Relaxed surfaces of ZnSiAlN3 (P21)

Miller indices refer to the conventional cell with roughly a = 6.2 Å, b = 5.0 Å, c = 8.1 Å, beta = 100.0°. A slab's termination, or an adsorbate's site, needn't be the most stable one. Unless it was free, the lattice is the bulk crystal's, which may come from another functional.

A (101) slab (12 Al, 36 N, 12 Si and 12 Zn atoms), relaxed in r2SCAN:
72
Lattice="5.0169 0 0 0 11.0045 0 0 0 27.153" pbc="T T F"
N 0.487 0.892 7.025
Zn 2.381 1.143 7.12
N 3.165 2.866 7.543
Al 4.902 2.475 7.637
N 0.481 9.095 7.901
Zn 2.4 9.142 7.962
Si 0.023 10.736 8.198
N 3.286 10.823 8.408
N 0.644 6.275 8.605
Al 2.419 6.178 8.769
Si 0.03 7.84 8.984
Si 2.513 3.191 9.082
N 0.765 3.292 9.05
N 3.282 7.747 9.083
N 3.145 4.741 9.614
Al 0.011 4.881 9.657
N 0.768 0.212 9.754
Si 2.506 0.287 9.919
N 2.979 1.942 10.279
Zn 0.014 1.942 10.461
N 0.633 8.173 10.622
Al 2.513 8.354 10.747
Zn 0.019 10.031 11.196
N 2.981 10.144 11.158
N 0.458 5.204 11.492
Zn 2.504 5.299 11.499
Al 0.016 7.008 11.95
N 3.144 7.166 12.05
Zn 2.52 2.388 12.2
N 0.478 2.422 12.378
Si 0.002 4.075 12.741
N 3.282 4.123 12.923
Al 2.525 10.478 12.964
N 0.636 10.599 13.073
Si 0.001 1.159 13.509
N 3.274 1.07 13.578
Si 2.509 7.508 13.644
N 0.766 7.597 13.575
N 3.144 9.073 14.08
N 0.773 4.544 14.23
Al 0.016 9.194 14.189
Si 2.511 4.592 14.412
N 2.986 6.246 14.775
Zn 0.012 6.279 14.953
N 0.635 1.501 15.103
Al 2.525 1.659 15.203
Zn 5.012 3.368 15.654
N 2.966 3.463 15.661
N 0.472 9.528 15.995
Zn 2.528 9.641 15.957
Al 0.005 0.313 16.406
N 3.141 0.495 16.531
Zn 2.522 6.725 16.692
N 0.47 6.725 16.874
Si 5.014 8.38 17.234
N 3.277 8.455 17.399
Al 2.52 3.786 17.496
N 0.636 3.926 17.539
N 0.774 0.92 18.07
N 3.274 5.375 18.103
Si 0.005 5.476 18.071
Si 2.539 0.828 18.169
Al 4.927 2.489 18.384
N 3.153 2.392 18.548
N 0.778 8.849 18.745
Si 2.531 8.936 18.955
Zn 4.909 10.529 19.191
N 2.99 10.576 19.252
Al 2.394 6.192 19.516
N 0.656 5.801 19.61
Zn 4.89 7.524 20.033
N 2.996 7.776 20.128

A (001) slab (8 Al, 24 N, 8 Si and 8 Zn atoms), relaxed in r2SCAN with the first 16 atoms held:
48
Lattice="5.0169 0 0 0 6.2374 0 0 0 28.2439" pbc="T T F"
N 3.134 5.705 12.327
N 3.131 2.254 12.375
Al 0.004 2.419 12.356
Al 0.002 5.527 12.38
N 0.755 0.867 13.077
Si 2.499 0.844 13.19
Zn 2.506 3.987 13.249
N 0.455 3.953 13.359
N 2.975 0.782 14.885
Zn 0 0.926 14.981
Si 5.009 4.057 15.042
N 3.27 4.209 15.116
N 0.762 5.449 15.742
Si 2.501 5.602 15.816
Zn 2.508 2.495 15.877
N 0.467 2.639 15.973
N 3.012 2.254 7.018
Zn 4.884 2.357 7.186
N 3.297 5.646 7.197
Si 4.903 5.536 7.485
N 0.801 0.678 7.725
Si 2.559 0.859 7.814
Zn 2.521 3.918 7.803
N 0.506 4.072 8.078
N 2.952 0.853 9.579
Zn 4.997 0.863 9.739
Si 5.001 3.978 9.791
N 3.277 3.966 9.875
Al 2.53 2.403 10.561
N 0.635 2.57 10.568
N 0.629 5.371 10.608
Al 2.521 5.534 10.551
N 2.965 5.7 17.506
Zn 0.005 5.673 17.626
Si 0.005 2.578 17.682
N 3.27 2.559 17.775
Al 2.496 4.112 18.445
Al 2.498 1.021 18.451
N 0.62 1.158 18.482
N 0.62 3.967 18.532
N 3.153 0.864 20.277
N 3.153 4.263 20.278
Al 0.027 1.058 20.368
Al 0.027 4.067 20.384
Si 2.383 5.682 20.749
N 0.764 5.685 20.962
Zn 2.343 2.564 21.067
N 0.464 2.558 21.252

A (100) slab (8 Al, 24 N, 8 Si and 8 Zn atoms), relaxed in r2SCAN with the first 19 atoms held:
48
Lattice="5.0169 0 0 0 8.039 0 0 0 25.5306" pbc="T T F"
Zn 5.015 6.04 10.401
N 2.963 6.155 10.414
Si 2.499 2.599 11.015
N 0.755 2.714 11.017
N 2.975 0.919 11.251
Zn 0 0.85 11.409
Al 2.512 5.436 12.101
N 3.131 3.648 12.26
N 0.623 5.483 12.26
Al 0.004 3.695 12.42
Zn 2.508 0.242 13.111
N 0.467 0.173 13.269
N 3.263 6.418 13.503
Si 5.007 6.533 13.506
N 0.455 2.977 14.106
Zn 2.506 3.091 14.12
Si 5.009 1.338 14.502
N 3.27 1.292 14.665
N 0.625 5.925 15.011
N 0.481 7.148 7.132
Zn 2.4 7.031 7.155
N 3.277 5.328 7.388
Si 4.861 5.681 7.626
N 0.481 1.899 7.987
Zn 2.386 1.959 8.148
Si 0.009 0.317 8.321
N 3.271 0.209 8.507
N 0.654 4.8 8.824
Al 2.523 4.879 9.013
Al 0.002 3.088 9.287
N 3.148 3.204 9.515
N 0.752 7.821 9.855
Si 2.492 7.791 10.025
Al 2.512 6.008 15.17
Al 5.01 4.228 15.465
N 3.121 4.3 15.662
N 0.769 0.9 15.997
Si 2.51 0.873 16.191
Zn 0.001 7.179 16.613
N 2.971 7.263 16.559
Si 2.517 3.671 17.213
N 0.75 3.795 17.194
N 2.978 2.015 17.399
Zn 4.906 2.024 17.356
Al 2.357 6.404 18.089
Al 4.924 5.003 18.322
N 3.143 4.776 18.398
N 0.629 6.616 18.431

A (201) slab (16 Al, 48 N, 16 Si and 16 Zn atoms), relaxed in r2SCAN with the first 44 atoms held:
96
Lattice="5.0169 0 0 0 18.2358 0 0 0 25.6883" pbc="T T F"
Zn 0 1.548 10.587
Al 0.004 4.567 10.58
Si 5.007 7.605 10.647
Si 5.009 10.619 10.628
Al 0.002 13.659 10.583
Zn 5.015 16.761 10.597
N 2.963 16.874 10.571
N 3.263 7.496 10.683
N 3.134 13.793 10.711
N 3.27 10.63 10.797
N 0.762 10.702 12.184
N 0.625 7.539 12.27
Si 2.499 13.728 12.334
N 0.755 13.837 12.298
Zn 2.508 1.549 12.394
N 0.455 4.458 12.41
Zn 2.506 4.571 12.384
Al 2.51 7.673 12.398
Si 2.501 10.714 12.353
Al 2.512 16.765 12.401
N 0.623 16.863 12.535
N 0.467 1.537 12.567
N 2.975 12.226 13.122
N 3.131 15.135 13.153
Si 5.009 3.049 13.335
Al 0.002 6.09 13.29
Zn 5.015 9.192 13.304
N 2.963 9.305 13.278
Zn 0 12.214 13.294
Al 0.004 15.234 13.288
Si 5.007 0.035 13.355
N 3.134 6.224 13.418
N 3.263 18.162 13.391
N 3.27 3.061 13.504
N 0.762 3.133 14.891
Si 2.499 6.158 15.041
N 0.755 6.267 15.005
N 0.625 18.205 14.977
Al 2.51 0.104 15.106
Si 2.501 3.144 15.061
Al 2.512 9.196 15.108
Zn 2.508 12.215 15.101
N 0.455 15.125 15.117
Zn 2.506 15.237 15.092
N 0.475 1.42 6.995
N 0.48 16.722 7.131
Zn 2.376 1.6 7.154
Zn 2.4 16.629 7.201
Si 0.003 0.017 7.839
Al 4.889 2.797 7.988
N 3.146 3.172 7.99
N 3.274 15.1 7.99
Si 4.858 15.507 8.097
N 3.266 18.23 8.054
N 0.75 0.032 9.467
N 0.651 15.083 9.523
Si 2.496 0.057 9.645
Si 2.501 3.085 9.565
N 0.753 3.197 9.568
Al 2.522 15.203 9.675
N 0.448 12.043 9.792
N 0.62 6.182 9.889
N 0.443 9.093 9.909
Zn 2.357 9.128 9.935
Zn 2.353 12.159 9.864
Al 2.398 6.053 9.982
N 2.964 1.576 10.407
N 3.137 4.457 10.454
N 0.63 9.304 15.243
N 0.456 12.187 15.276
Al 4.907 7.715 15.711
Zn 4.884 4.639 15.781
N 2.958 4.655 15.787
N 3.13 7.572 15.8
N 2.968 1.743 15.983
Si 4.998 13.704 16.033
Al 5.007 16.756 15.975
Zn 5.013 1.675 16.066
N 3.261 10.565 16.124
Si 5.01 10.684 16.128
N 3.12 16.9 16.133
N 3.258 13.734 16.206
N 0.76 13.786 17.613
Al 2.349 1.452 17.717
N 0.641 10.615 17.701
Al 2.379 11.017 17.697
N 0.746 16.937 17.743
Si 2.514 13.82 17.834
Si 2.512 16.819 17.807
N 0.621 1.771 17.962
Al 4.918 0.211 18.405
Zn 4.877 12.186 18.531
N 2.973 15.334 18.537
Zn 4.894 15.31 18.468
N 3.137 0.028 18.552
N 2.981 12.401 18.679
